Relaxed structures from a DFT study of one He atom in hydrogenated amorphous silicon carbide (SiC:H) with 42% H (modelled as Si40C44H60)

They can include metastable forms, forms that only their symmetry keeps from distorting, and reference structures, such as a clean host or a free molecule. Many lattices were held, and may come from another functional. Learned potentials proposed many of the starting structures, and made any amorphous part.

A cell of the film with one added He (44 C, 60 H, 1 He and 40 Si atoms), relaxed in r2SCAN+rVV10:
145
Lattice="11.4474 0.0899 0.2457 0.0923 10.924 -0.1013 0.2457 -0.1011 11.2469" pbc="T T T"
C 1.937 2.466 0.181
Si 3.074 0.95 0.258
H 6.284 9.395 0.361
H 2.832 9.462 0.379
C 2.174 10.343 0.419
C 3.386 5.399 0.474
H 5.397 0.523 0.961
H 7.349 2.733 1.041
C 9.488 5.036 1.002
Si 5.155 5.865 0.962
C 8.628 8.075 0.962
Si 10.484 8.658 0.982
C 10.6 2.046 1.056
H 10.493 5.431 1.204
H 4.874 7.286 1.233
H 11.298 7.482 1.4
Si 9.557 0.54 1.53
C 4.512 0.925 1.473
H 2.891 5.394 1.459
Si 0.761 2.479 1.7
H 5.363 3.663 1.782
H 4.781 1.892 1.9
H 9.03 4.843 1.986
Si 1.238 10.348 2.026
H 7.111 9.99 2.147
C 10.816 10.104 2.154
H 4.299 0.243 2.305
C 5.587 4.604 2.31
H 2.084 8.06 2.324
H 7.26 1.064 2.378
H 0.712 3.817 2.35
H 6.674 4.586 2.468
H 5.472 8.129 2.604
Si 7.736 8.751 2.644
C 8.261 1.135 2.817
H 6.469 6.71 2.778
C 1.335 1.136 2.878
H 8.487 2.203 2.92
C 2.169 8.977 2.922
H 3.229 9.262 2.908
H 2.391 1.333 3.11
C 6.287 7.703 3.192
H 10.758 7.902 3.537
H 8.62 6.186 3.618
H 3.349 5.101 3.718
H 0.811 1.203 3.836
Si 10.479 9.32 3.849
H 4.425 2.015 3.95
H 7.882 3.538 4.042
Si 4.71 4.531 3.964
H 1.919 8.729 3.951
H 10.597 4.384 4.117
H 0.808 6.856 4.078
C 8.673 9.39 4.187
Si 8.278 0.422 4.569
H 10.557 1.5 4.581
H 5.108 9.89 4.593
C 4.571 2.79 4.71
C 8.739 6.271 4.707
Si 5.564 7.376 4.897
C 0.412 6.526 5.038
H 4.153 7.861 4.967
C 7.704 3.516 5.123
Si 10.437 5.444 5.164
H 0.927 9.957 5.16
C 5.58 5.569 5.256
He 2.912 10.728 5.273
C 9.83 1.367 5.387
H 1.971 2.204 5.407
H 1.189 5.951 5.546
Si 8.426 7.968 5.461
C 11.352 9.676 5.531
Si 7.402 5.279 5.579
Si 6.162 2.522 5.651
H 2.688 5.174 5.744
C 6.743 0.729 5.767
Si 5.865 9.997 5.876
Si 3.195 2.748 6.049
Si 9.208 3.013 6.121
C 6.667 8.224 6.139
H 8.196 9.961 6.275
Si 11.349 8.014 6.449
C 3.064 4.534 6.542
Si 10.306 0.027 6.631
C 10.257 4.556 6.818
Si 4.82 4.997 6.902
C 9.574 7.738 6.973
C 8.738 10.399 7.099
H 0.849 2.756 7.307
C 5.756 3.378 7.332
H 4.294 8.902 7.322
H 2.452 4.674 7.433
C 4.824 9.857 7.404
Si 7.541 0.913 7.477
C 7.616 5.67 7.46
H 1.672 6.891 7.509
H 4.073 10.623 7.546
C 8.477 2.521 7.688
C 0.955 7.689 7.736
H 2.9 0.916 7.82
C 3.411 1.878 7.753
Si 9.369 6.043 7.785
Si 6.583 7.263 7.841
H 1.558 8.585 7.939
H 4.019 7.048 8.02
Si 7.309 3.945 8.149
Si 11.454 3.913 8.138
C 4.916 6.427 8.142
Si 8.882 8.974 8.204
H 0.404 0.633 8.253
H 2.758 2.542 8.347
H 0.844 4.959 8.326
C 10.816 0.399 8.389
Si 5.093 2.185 8.628
Si 9.69 1.836 8.899
Si 5.894 9.944 8.95
C 6.457 0.793 9.011
H 2.085 10.113 8.961
C 7.277 8.596 9.116
H 4.864 6.028 9.164
H 2.689 4.224 9.47
C 9.918 6.319 9.636
Si 11.576 7.39 9.638
Si 10.199 10.079 9.65
C 10.846 3.032 9.762
H 10.409 5.361 9.88
H 3.866 0.709 10.134
H 4.994 9.662 10.096
H 6.616 6.366 10.212
H 1.09 6.452 10.16
Si 1.302 10.257 10.22
Si 7.963 1.157 10.257
C 5.041 3.091 10.291
Si 6.79 3.944 10.374
Si 0.565 1.725 10.527
C 11.421 9.025 10.545
Si 3.318 3.755 10.732
H 5.237 2.284 11.008
C 6.913 5.707 11.04
Si 7.865 9.072 11
C 8.947 10.667 11.028
H 3.182 6.143 11.182
C 7.96 2.755 11.258
Si 8.772 6.269 11.323
Si 9.815 3.269 11.405

A cell of the film with one added He (44 C, 60 H, 1 He and 40 Si atoms), relaxed in r2SCAN+rVV10:
145
Lattice="11.4474 0.0899 0.2457 0.0923 10.924 -0.1013 0.2457 -0.1011 11.2469" pbc="T T T"
H 2.888 6.223 0.017
C 1.934 2.47 0.174
Si 3.071 0.957 0.256
H 6.287 9.39 0.366
H 2.832 9.477 0.397
C 2.17 10.353 0.423
C 3.382 5.375 0.504
H 5.394 0.528 0.958
H 7.35 2.736 1.039
C 9.486 5.038 0.998
Si 5.153 5.862 0.963
C 8.631 8.075 0.962
Si 10.488 8.66 0.984
C 10.598 2.049 1.054
H 10.491 5.435 1.198
H 4.867 7.283 1.231
H 11.303 7.485 1.405
Si 9.556 0.543 1.531
C 4.511 0.932 1.47
H 2.922 5.316 1.504
Si 0.759 2.488 1.694
H 5.386 3.663 1.774
H 4.781 1.9 1.895
H 9.03 4.845 1.983
Si 1.237 10.36 2.03
H 7.118 9.993 2.147
C 10.817 10.107 2.155
H 4.298 0.252 2.303
H 0.709 3.829 2.338
C 5.6 4.602 2.308
H 2.098 8.074 2.342
H 7.26 1.067 2.379
H 6.687 4.594 2.467
H 5.475 8.137 2.599
Si 7.741 8.752 2.643
C 8.261 1.135 2.818
H 6.469 6.716 2.769
C 1.332 1.149 2.878
H 8.488 2.203 2.922
C 2.178 8.998 2.931
H 3.236 9.292 2.909
H 2.388 1.344 3.11
C 6.288 7.707 3.187
H 10.769 7.906 3.54
H 8.623 6.189 3.615
H 3.357 5.09 3.71
H 0.807 1.221 3.834
H 4.443 2.004 3.943
Si 10.486 9.323 3.852
H 7.887 3.536 4.04
Si 4.719 4.522 3.957
H 1.935 8.759 3.964
H 10.601 4.388 4.114
H 0.816 6.859 4.083
C 8.679 9.389 4.187
Si 8.278 0.419 4.569
H 10.557 1.496 4.58
H 5.055 9.909 4.618
C 4.581 2.78 4.702
C 8.741 6.273 4.705
Si 5.563 7.372 4.891
C 0.416 6.528 5.041
H 4.15 7.851 4.958
C 7.709 3.514 5.12
Si 10.44 5.447 5.163
C 5.583 5.563 5.248
H 0.939 9.966 5.173
C 9.83 1.365 5.387
H 1.993 2.143 5.408
Si 8.425 7.97 5.46
C 11.361 9.68 5.535
Si 6.169 2.518 5.648
Si 7.405 5.277 5.574
H 1.192 5.954 5.552
H 2.685 5.146 5.722
C 6.742 0.724 5.766
Si 5.848 10.001 5.881
Si 3.206 2.722 6.042
Si 9.211 3.013 6.119
C 6.661 8.226 6.133
H 8.194 9.959 6.277
C 3.064 4.511 6.525
Si 11.351 8.015 6.451
Si 10.307 0.026 6.633
C 10.258 4.557 6.815
Si 4.82 4.985 6.889
C 9.574 7.739 6.97
C 8.739 10.397 7.099
H 0.849 2.754 7.302
C 5.759 3.373 7.326
H 4.298 8.894 7.336
H 2.451 4.656 7.414
C 4.819 9.853 7.418
Si 7.543 0.912 7.475
C 7.617 5.67 7.454
H 1.675 6.895 7.514
H 4.059 10.612 7.559
C 8.479 2.521 7.685
C 0.953 7.69 7.74
H 2.904 0.913 7.832
C 3.42 1.871 7.755
Si 9.368 6.043 7.781
Si 6.579 7.26 7.833
H 1.551 8.589 7.943
H 4.021 7.041 7.957
Si 7.31 3.945 8.145
Si 11.456 3.913 8.134
C 4.91 6.42 8.118
Si 8.881 8.972 8.204
H 0.404 0.63 8.253
H 2.767 2.545 8.339
H 0.849 4.957 8.321
C 10.816 0.398 8.391
Si 5.098 2.183 8.627
Si 9.691 1.836 8.898
C 6.462 0.794 9.009
Si 5.897 9.948 8.956
H 2.08 10.121 8.964
H 4.827 6.042 9.146
C 7.274 8.593 9.114
H 2.697 4.241 9.472
C 9.912 6.32 9.633
Si 11.57 7.386 9.639
Si 10.199 10.077 9.651
C 10.846 3.034 9.759
H 10.403 5.361 9.876
He 3.2 7.924 9.921
H 3.864 0.712 10.133
H 5.013 9.685 10.116
H 1.072 6.438 10.163
H 6.609 6.367 10.207
Si 1.299 10.26 10.223
Si 7.965 1.158 10.256
C 5.042 3.092 10.288
Si 6.79 3.945 10.37
Si 0.563 1.726 10.525
C 11.422 9.023 10.546
Si 3.32 3.755 10.731
H 5.24 2.286 11.006
C 6.908 5.709 11.035
Si 7.866 9.071 11.001
C 8.947 10.667 11.028
C 7.96 2.757 11.255
Si 8.769 6.27 11.32
Si 9.814 3.271 11.402

A cell of the film with one added He (44 C, 60 H, 1 He and 40 Si atoms), relaxed in r2SCAN+rVV10:
145
Lattice="11.4474 0.0899 0.2457 0.0923 10.924 -0.1013 0.2457 -0.1011 11.2469" pbc="T T T"
H 2.9 6.23 0.02
C 1.935 2.466 0.178
Si 3.071 0.949 0.253
H 6.276 9.402 0.361
H 2.832 9.459 0.367
C 2.173 10.339 0.413
C 3.401 5.377 0.496
H 5.396 0.53 0.956
H 7.35 2.735 1.038
C 9.492 5.038 0.999
Si 5.169 5.864 0.956
C 8.619 8.077 0.958
Si 10.472 8.667 0.975
C 10.598 2.041 1.05
H 10.499 5.432 1.19
H 4.884 7.285 1.221
H 11.275 7.49 1.379
Si 9.554 0.54 1.529
C 4.511 0.928 1.467
H 2.962 5.309 1.501
Si 0.759 2.462 1.7
H 5.395 3.665 1.778
H 4.774 1.898 1.892
H 9.043 4.849 1.987
Si 1.238 10.338 2.021
H 7.112 9.995 2.149
He 1.046 5.958 2.224
C 10.814 10.103 2.153
H 4.302 0.247 2.3
C 5.608 4.606 2.308
H 2.159 8.07 2.32
H 7.259 1.069 2.378
H 0.696 3.776 2.378
H 6.694 4.596 2.471
H 5.468 8.137 2.602
Si 7.735 8.753 2.642
C 8.26 1.137 2.816
H 6.463 6.717 2.775
C 1.335 1.12 2.873
H 8.49 2.204 2.92
C 2.184 8.984 2.927
H 3.232 9.314 2.947
H 2.39 1.318 3.107
C 6.282 7.71 3.19
H 10.774 7.902 3.54
H 8.622 6.192 3.618
H 3.361 5.099 3.703
H 0.808 1.188 3.829
H 4.441 2.011 3.939
H 1.914 8.722 3.947
Si 10.486 9.319 3.85
H 7.885 3.542 4.04
Si 4.721 4.529 3.955
H 10.613 4.407 4.111
H 0.83 6.879 4.125
C 8.677 9.389 4.186
Si 8.277 0.422 4.567
H 10.557 1.501 4.579
H 5.06 9.91 4.609
C 4.579 2.787 4.699
C 8.74 6.276 4.708
Si 5.559 7.376 4.894
H 4.147 7.855 4.964
C 7.707 3.519 5.12
C 0.414 6.536 5.067
Si 10.441 5.455 5.168
H 0.938 9.963 5.172
C 5.581 5.568 5.252
C 9.829 1.369 5.385
H 1.991 2.15 5.402
Si 8.423 7.973 5.462
C 11.359 9.681 5.535
Si 6.166 2.523 5.647
Si 7.403 5.281 5.577
H 1.181 5.959 5.587
H 2.686 5.15 5.716
C 6.74 0.728 5.763
Si 5.847 10.004 5.876
Si 3.203 2.728 6.039
Si 9.208 3.015 6.119
C 6.659 8.23 6.134
H 8.191 9.963 6.273
C 3.06 4.517 6.521
Si 11.346 8.024 6.465
Si 10.304 0.029 6.63
C 10.255 4.559 6.817
Si 4.814 4.992 6.893
C 9.569 7.744 6.976
C 8.735 10.4 7.095
H 0.847 2.757 7.301
C 5.755 3.378 7.326
H 4.293 8.898 7.325
H 2.441 4.662 7.406
C 4.813 9.857 7.409
Si 7.539 0.913 7.473
C 7.613 5.674 7.458
H 1.67 6.901 7.515
H 4.053 10.615 7.55
C 8.475 2.522 7.684
C 0.954 7.698 7.748
H 2.899 0.918 7.829
C 3.416 1.875 7.752
Si 9.366 6.047 7.786
Si 6.574 7.264 7.837
H 4.01 7.043 8.013
H 1.558 8.592 7.955
Si 7.306 3.946 8.144
Si 11.453 3.915 8.135
C 4.907 6.422 8.134
Si 8.873 8.977 8.204
H 0.4 0.633 8.252
H 2.766 2.551 8.336
H 0.847 4.959 8.323
C 10.811 0.401 8.388
Si 5.095 2.184 8.625
Si 9.687 1.838 8.896
C 6.456 0.793 9.008
Si 5.887 9.947 8.951
H 2.08 10.116 8.958
C 7.267 8.598 9.114
H 4.855 6.023 9.157
H 2.697 4.237 9.475
C 9.918 6.321 9.636
Si 11.574 7.393 9.645
Si 10.192 10.082 9.647
C 10.845 3.033 9.759
H 10.409 5.362 9.878
H 3.862 0.71 10.129
H 4.99 9.669 10.101
H 6.62 6.365 10.204
H 1.085 6.457 10.172
Si 1.297 10.26 10.216
Si 7.962 1.158 10.255
C 5.044 3.087 10.288
Si 6.792 3.942 10.369
Si 0.564 1.725 10.523
C 11.413 9.032 10.542
Si 3.324 3.752 10.732
H 5.242 2.279 11.003
C 6.919 5.705 11.031
Si 7.855 9.074 10.999
C 8.94 10.667 11.027
C 7.961 2.756 11.255
Si 8.773 6.269 11.32
Si 9.816 3.268 11.403

A cell of the film with one added He (44 C, 60 H, 1 He and 40 Si atoms), relaxed in r2SCAN+rVV10:
145
Lattice="11.4474 0.0899 0.2457 0.0923 10.924 -0.1013 0.2457 -0.1011 11.2469" pbc="T T T"
C 1.934 2.452 0.167
Si 3.071 0.939 0.264
H 6.278 9.374 0.376
H 2.82 9.454 0.403
C 2.164 10.337 0.432
C 3.382 5.381 0.489
H 5.39 0.522 0.983
C 10.59 2.024 1.04
H 7.355 2.725 1.049
C 9.489 5.021 1.004
Si 5.151 5.847 0.977
C 8.626 8.06 0.974
Si 10.484 8.648 0.994
H 10.495 5.416 1.199
H 4.867 7.267 1.249
H 11.3 7.474 1.414
Si 9.549 0.526 1.534
C 4.501 0.918 1.49
H 2.889 5.369 1.474
Si 0.744 2.48 1.672
H 5.371 3.645 1.791
H 4.762 1.885 1.921
H 9.04 4.826 1.991
Si 1.229 10.361 2.04
H 0.654 3.845 2.248
H 7.109 9.979 2.156
C 10.811 10.097 2.165
H 4.287 0.233 2.319
C 5.588 4.584 2.323
H 7.255 1.061 2.385
H 2.092 8.082 2.365
H 6.675 4.572 2.482
H 5.464 8.126 2.616
Si 7.731 8.738 2.654
C 8.256 1.125 2.825
H 6.456 6.703 2.783
C 1.32 1.162 2.876
H 8.489 2.192 2.93
H 3.233 9.3 2.924
C 2.174 9.008 2.951
H 2.376 1.358 3.109
C 6.278 7.694 3.202
H 10.753 7.895 3.547
H 8.598 6.179 3.626
H 3.354 5.088 3.723
H 0.795 1.233 3.833
Si 10.475 9.312 3.86
H 4.441 1.984 3.964
Si 4.707 4.508 3.975
H 1.935 8.773 3.985
H 7.871 3.525 4.052
H 10.552 4.393 4.105
H 0.801 6.85 4.089
C 8.667 9.38 4.198
He 1.353 3.871 4.332
Si 8.268 0.409 4.577
H 10.547 1.483 4.589
H 5.048 9.898 4.626
C 4.571 2.763 4.721
C 8.718 6.266 4.715
Si 5.551 7.359 4.906
C 0.398 6.516 5.045
H 4.139 7.841 4.968
C 7.697 3.504 5.133
Si 10.414 5.443 5.165
H 0.927 9.957 5.183
C 5.568 5.55 5.268
C 9.82 1.354 5.397
H 2.03 2.016 5.48
Si 8.41 7.961 5.471
C 11.349 9.668 5.542
Si 7.39 5.266 5.59
H 1.172 5.943 5.557
Si 6.161 2.506 5.665
H 2.667 5.1 5.744
C 6.733 0.712 5.778
Si 5.838 9.989 5.891
Si 3.216 2.674 6.082
Si 9.2 3.001 6.129
C 6.649 8.215 6.146
H 8.182 9.947 6.288
C 3.052 4.469 6.547
Si 11.339 8.004 6.457
Si 10.388 10.937 6.539
C 10.246 4.545 6.817
Si 4.804 4.968 6.91
C 9.563 7.728 6.979
C 8.729 10.383 7.11
H 0.84 2.743 7.294
C 5.752 3.359 7.347
H 4.293 8.879 7.343
H 2.442 4.618 7.437
C 4.81 9.841 7.427
Si 7.534 0.897 7.487
C 7.607 5.659 7.469
H 1.656 6.87 7.514
H 4.047 10.596 7.567
C 8.47 2.507 7.696
C 0.945 7.673 7.742
C 3.43 1.849 7.801
Si 9.359 6.032 7.791
Si 6.566 7.247 7.848
H 2.905 0.897 7.895
H 1.555 8.565 7.943
H 4.002 7.025 8.023
Si 11.448 3.901 8.132
C 4.898 6.403 8.147
Si 7.304 3.934 8.16
Si 8.872 8.958 8.214
H 0.398 0.611 8.256
H 0.842 4.944 8.321
C 10.808 0.381 8.397
H 2.784 2.54 8.371
Si 5.104 2.167 8.656
Si 9.685 1.821 8.904
C 6.457 0.776 9.027
Si 5.886 9.93 8.967
H 2.088 10.087 8.973
C 7.265 8.579 9.125
H 4.846 6.009 9.171
H 2.704 4.223 9.471
C 9.911 6.306 9.642
Si 11.569 7.375 9.646
Si 10.192 10.062 9.659
C 10.845 3.02 9.756
H 10.402 5.346 9.883
H 3.878 0.687 10.15
H 4.993 9.649 10.119
H 1.083 6.436 10.167
H 6.61 6.355 10.226
Si 1.299 10.24 10.226
Si 7.962 1.143 10.267
C 5.045 3.08 10.311
Si 6.79 3.934 10.386
Si 0.562 1.706 10.515
C 11.416 9.01 10.554
Si 3.319 3.744 10.736
H 5.24 2.28 11.037
Si 7.858 9.054 11.012
C 8.938 10.649 11.037
C 6.91 5.696 11.053
H 3.175 6.128 11.204
C 7.959 2.743 11.263
Si 8.769 6.255 11.333
Si 9.813 3.255 11.4

A cell of the film with one added He (44 C, 60 H, 1 He and 40 Si atoms), relaxed in r2SCAN+rVV10:
145
Lattice="11.4474 0.0899 0.2457 0.0923 10.924 -0.1013 0.2457 -0.1011 11.2469" pbc="T T T"
C 1.921 2.481 0.183
Si 3.058 0.964 0.259
H 6.269 9.41 0.364
H 2.815 9.476 0.379
C 2.157 10.357 0.42
C 3.37 5.414 0.476
H 5.382 0.54 0.961
H 7.334 2.748 1.044
C 9.473 5.051 1.005
Si 5.139 5.881 0.964
C 8.612 8.088 0.965
Si 10.469 8.672 0.984
C 10.584 2.06 1.058
H 10.479 5.445 1.205
H 4.86 7.303 1.231
H 11.283 7.497 1.402
Si 9.54 0.555 1.532
C 4.497 0.938 1.474
H 2.876 5.41 1.462
Si 0.746 2.492 1.703
H 5.346 3.68 1.784
H 4.763 1.905 1.905
H 9.017 4.858 1.989
Si 1.222 10.362 2.027
H 7.095 10.006 2.148
C 10.8 10.118 2.155
H 4.286 0.253 2.303
C 5.57 4.62 2.313
H 2.067 8.07 2.33
H 7.243 1.079 2.38
H 0.696 3.83 2.353
H 6.657 4.601 2.47
H 5.452 8.149 2.609
Si 7.719 8.766 2.646
C 8.244 1.15 2.818
H 6.447 6.728 2.779
C 1.321 1.149 2.88
H 8.471 2.218 2.922
C 2.155 8.991 2.922
H 3.215 9.275 2.899
H 2.378 1.346 3.108
C 6.267 7.721 3.195
H 10.739 7.917 3.538
H 8.602 6.201 3.62
H 3.333 5.116 3.721
H 0.8 1.216 3.839
H 4.411 2.032 3.95
Si 10.461 9.335 3.851
H 7.865 3.553 4.045
Si 4.694 4.547 3.966
H 1.911 8.75 3.954
H 10.578 4.399 4.118
H 0.788 6.872 4.078
C 8.655 9.405 4.189
Si 8.261 0.437 4.571
H 10.541 1.515 4.583
H 5.082 9.91 4.6
C 4.555 2.805 4.712
C 8.722 6.287 4.709
Si 5.546 7.392 4.901
C 0.395 6.541 5.038
H 4.135 7.874 4.971
C 7.688 3.531 5.126
Si 10.42 5.459 5.166
H 0.91 9.97 5.16
C 5.563 5.584 5.259
C 9.813 1.382 5.388
H 1.953 2.22 5.41
He 2.881 10.723 5.359
H 1.173 5.966 5.544
Si 8.409 7.984 5.464
C 11.335 9.69 5.532
Si 7.386 5.294 5.581
Si 6.146 2.538 5.654
H 2.671 5.19 5.747
C 6.726 0.744 5.769
Si 5.845 10.014 5.88
Si 3.179 2.764 6.051
Si 9.191 3.028 6.123
C 6.65 8.24 6.141
H 8.177 9.976 6.278
C 3.048 4.548 6.545
Si 11.333 8.028 6.451
Si 10.289 0.041 6.632
C 10.24 4.571 6.819
Si 4.804 5.012 6.905
C 9.558 7.753 6.974
C 8.721 10.414 7.101
H 0.832 2.77 7.308
C 5.74 3.393 7.334
H 4.277 8.92 7.328
H 2.436 4.688 7.436
C 4.809 9.873 7.412
Si 7.525 0.928 7.479
C 7.6 5.685 7.462
H 1.653 6.9 7.511
H 4.06 10.641 7.555
C 8.461 2.536 7.69
C 0.938 7.7 7.737
H 2.884 0.932 7.824
C 3.395 1.893 7.755
Si 9.352 6.058 7.787
Si 6.566 7.278 7.843
H 1.544 8.594 7.939
H 4.003 7.063 8.023
Si 11.438 3.928 8.139
C 4.9 6.442 8.145
Si 7.292 3.96 8.152
Si 8.866 8.989 8.206
H 0.389 0.647 8.253
H 2.743 2.558 8.349
H 0.829 4.972 8.328
C 10.8 0.413 8.39
Si 5.077 2.2 8.631
Si 9.674 1.85 8.9
C 6.441 0.808 9.014
Si 5.879 9.959 8.955
H 2.068 10.127 8.961
C 7.261 8.61 9.119
H 4.848 6.043 9.167
H 2.675 4.239 9.473
C 9.902 6.333 9.639
Si 11.56 7.403 9.64
Si 10.184 10.093 9.651
C 10.831 3.046 9.764
H 10.392 5.374 9.881
H 3.849 0.724 10.134
H 4.981 9.678 10.103
H 6.601 6.381 10.214
H 1.073 6.465 10.163
Si 1.286 10.271 10.22
Si 7.948 1.172 10.259
C 5.025 3.106 10.295
Si 6.775 3.958 10.377
Si 0.549 1.739 10.529
C 11.405 9.039 10.546
Si 3.303 3.77 10.736
H 5.222 2.299 11.011
C 6.898 5.721 11.042
Si 7.849 9.085 11.003
C 8.931 10.681 11.03
H 3.164 6.157 11.185
C 7.945 2.77 11.261
Si 8.757 6.283 11.326
Si 9.8 3.283 11.407

A cell of the film with one added He (44 C, 60 H, 1 He and 40 Si atoms), relaxed in r2SCAN+rVV10:
145
Lattice="11.5108 0.0147 0.3365 0.017 11.3964 0.351 0.337 0.3487 11.2962" pbc="T T T"
C 2.864 0.782 0.286
H 0.668 6.465 0.28
H 7.406 1.224 0.37
Si 1.097 1.456 0.447
H 10.191 3.806 0.451
H 6.619 8.039 0.536
C 4.131 3.743 0.579
H 8.924 6.177 0.617
H 3.191 4.301 0.666
C 8.013 0.477 0.931
C 11.134 0.316 1.014
Si 10.339 8.064 0.974
H 5.344 10.139 1.108
Si 9.588 1.468 1.242
H 6.917 5.356 1.422
C 9.429 6.555 1.516
H 4.526 3.568 1.584
Si 1.677 8.913 1.708
H 10.181 5.795 1.778
C 1.034 2.517 2.002
H 1.77 3.332 2.034
C 5.245 10.501 2.138
H 1.904 5.704 2.214
Si 6.719 0.149 2.296
H 4.701 6.684 2.281
Si 3.569 11.426 2.257
H 6.692 8.441 2.385
C 11.226 8.897 2.445
H 6.202 1.54 2.504
H 11.559 2.993 2.47
H 7.746 4.256 2.507
C 7.156 5.184 2.481
H 9.624 1.977 2.645
Si 2.31 7.045 2.713
H 8.276 8.985 2.787
Si 8.282 6.631 2.947
C 2.756 9.865 2.929
Si 11.017 10.677 2.876
H 6.217 4.998 2.995
H 3.763 2.259 3.095
C 4.179 7.192 3.107
C 7.471 8.312 3.143
Si 4.423 9.109 3.214
C 3.344 1.263 3.282
H 9.636 10.852 3.377
Si 1.494 1.465 3.549
H 11.396 4.955 3.822
C 0.636 11.165 4.026
H 3.833 0.87 4.182
C 1.231 7.722 4.194
Si 10.873 8.086 4.217
H 4.111 4.791 4.302
H 1.883 5.068 4.305
C 7.291 11.007 4.372
C 9.376 6.636 4.469
Si 1.804 9.689 4.5
H 8.327 11.316 4.514
H 0.621 3.415 4.644
H 6.667 0.227 4.703
Si 4.51 6.182 4.696
Si 6.922 9.198 4.735
H 8.546 3.703 4.762
H 6.471 4.793 4.906
Si 10.454 5.236 4.947
H 10.009 2.753 5.029
C 5.073 9.251 4.952
H 9.785 0.425 5.088
C 1.228 2.607 5.061
H 2.219 3.067 5.2
Si 1.595 6.204 5.206
C 9.487 3.668 5.328
C 6.272 5.762 5.377
H 4.804 8.285 5.41
He 5.846 2.566 5.53
H 4.517 0.335 5.821
Si 7.976 6.571 5.822
C 10.591 9.156 5.784
Si 11.008 11.034 5.771
C 3.197 6.599 6.075
C 7.567 8.312 6.288
H 5.966 5.474 6.397
C 11.485 5.919 6.413
C 2.521 9.807 6.399
Si 4.401 10.26 6.365
H 8.266 11.471 6.537
Si 0.595 2.127 6.78
H 3.425 5.861 6.861
Si 9.075 9.145 6.91
Si 11.398 7.781 7
Si 2.328 8.036 7.018
C 11.549 0.341 7.069
Si 9.175 3.77 7.16
C 8.433 5.524 7.399
C 8.48 10.894 7.44
H 5.396 7.136 7.531
H 8.135 2.811 7.635
Si 0.266 4.912 7.623
H 1.721 4.607 7.743
H 7.425 5.23 7.748
Si 6.386 8.217 7.746
H 3.799 0.413 7.922
C 5.499 9.851 7.877
Si 1.538 10.777 7.861
H 6.389 1.041 7.96
C 10.81 3.336 8.015
C 10.01 8.072 8.241
H 4.482 3.049 8.421
Si 6.89 11.033 8.438
Si 9.985 11.391 8.426
C 2.855 0.312 8.476
Si 2.185 2.068 8.579
Si 8.88 6.711 8.786
C 2.73 7.783 8.826
H 4.863 9.822 8.772
H 2.569 6.71 9.013
H 3.798 7.962 9.001
C 3.651 3.107 9.138
H 11.496 5.771 9.146
H 3.372 4.165 9.235
C 7.329 7.642 9.297
C 0.659 10.051 9.415
Si 10.424 9.425 9.452
C 9.943 0.877 9.684
Si 10.691 2.602 9.776
H 6.643 6.922 9.774
C 0.926 2.03 9.928
H 9.356 5.944 9.971
Si 1.704 8.694 10.103
C 7.254 10.647 10.214
H 11.502 6.983 10.495
H 4.81 10.992 10.451
Si 3.365 11.189 10.602
H 5.643 1.949 10.687
Si 7.715 8.888 10.653
H 6.401 11.022 10.78
Si 11.608 11.697 10.778
Si 4.275 2.533 10.852
C 0.519 7.553 10.924
C 9.511 9.392 11.116
Si 8.806 11.216 11.061
H 8.908 3.659 11.226
C 9.947 3.318 11.34
H 5.182 4.738 11.348
C 2.781 9.555 11.315
H 3.713 8.981 11.483
